Relaxed point defects in Hf2Ti3N4 (P-3m1)

Each is one defect in a periodic cell, named by the atoms that it adds and removes. Nearby atoms may have rearranged, and its site needn't be the most stable one. Unless it was free, the lattice is the bulk crystal's, which may come from another functional.

One interstitial Se atom (Hf18N36SeTi27), relaxed in r2SCAN with the lattice free:
82
Lattice="-4.6616 -8.0742 0 0 16.1484 0 0 26.914 -12.5983" pbc="T T T"
N -4.661 17.052 -11.403
N -3.103 19.75 -11.403
N -4.661 22.444 -11.386
N -1.561 22.444 -11.393
N -3.111 25.128 -11.386
N -4.661 27.812 -11.393
N -1.556 27.824 -11.403
N -3.098 30.518 -11.393
N -1.549 33.202 -11.386
Hf -4.661 15.253 -10.078
Hf -3.097 17.948 -10.093
Hf -1.545 20.649 -10.078
Hf -4.661 20.656 -10.093
Hf -1.563 26.022 -10.093
Hf -3.115 28.723 -10.078
Hf -3.106 23.336 -10.048
Hf -4.661 26.028 -10.048
Hf -1.554 31.41 -10.048
N -4.661 18.851 -8.927
N -4.661 13.468 -8.741
N -3.085 16.148 -8.749
N -1.532 18.837 -8.749
N -3.108 21.567 -8.749
N -4.661 24.233 -8.699
N -1.575 24.222 -8.749
N -3.128 26.911 -8.749
N -1.552 29.641 -8.749
Ti -4.661 16.925 -7.682
Ti -2.993 19.813 -7.682
Ti -1.667 27.888 -7.682
Ti -4.661 11.696 -7.534
Ti -3.126 14.354 -7.534
Ti -1.531 17.044 -7.519
Ti -1.534 22.428 -7.534
Ti -4.661 22.464 -7.519
Ti -3.129 25.118 -7.519
Se -4.661 18.851 -6.31
Ti -3.126 7.199 -5.087
Ti -4.661 9.857 -5.087
Ti -3.129 12.583 -5.102
Ti -4.661 15.237 -5.102
Ti -1.534 15.273 -5.087
Ti -1.531 20.657 -5.102
Ti -4.661 4.628 -4.939
Ti -1.667 9.813 -4.939
Ti -2.993 17.888 -4.939
N -3.085 5.405 -3.872
N -4.661 8.085 -3.88
N -1.552 8.06 -3.872
N -3.128 10.79 -3.872
N -4.661 13.468 -3.922
N -1.575 13.479 -3.872
N -3.108 16.134 -3.872
N -1.532 18.864 -3.872
N -4.661 2.702 -3.694
Hf -1.554 6.291 -2.573
Hf -4.661 11.673 -2.573
Hf -3.106 14.365 -2.573
Hf -4.661 0.897 -2.528
Hf -3.097 3.605 -2.528
Hf -4.661 6.3 -2.543
Hf -3.115 8.978 -2.543
Hf -1.563 11.679 -2.528
Hf -1.545 17.052 -2.543
N -4.661 -0.891 -1.235
N -3.103 1.803 -1.218
N -4.661 4.5 -1.218
N -1.549 4.499 -1.235
N -3.098 7.183 -1.228
N -4.661 9.889 -1.228
N -1.556 9.877 -1.218
N -3.111 12.573 -1.235
N -1.561 15.257 -1.228
Ti -3.113 -5.362 -0.011
Ti -4.661 -2.681 -0.011
Ti -1.565 -2.681 -0.011
Ti -3.113 0.001 -0.011
Ti -4.661 2.702 -0.004
Ti -1.547 2.712 -0.011
Ti -3.095 5.394 -0.011
Ti -4.661 8.085 -0.019
Ti -1.547 8.075 -0.011
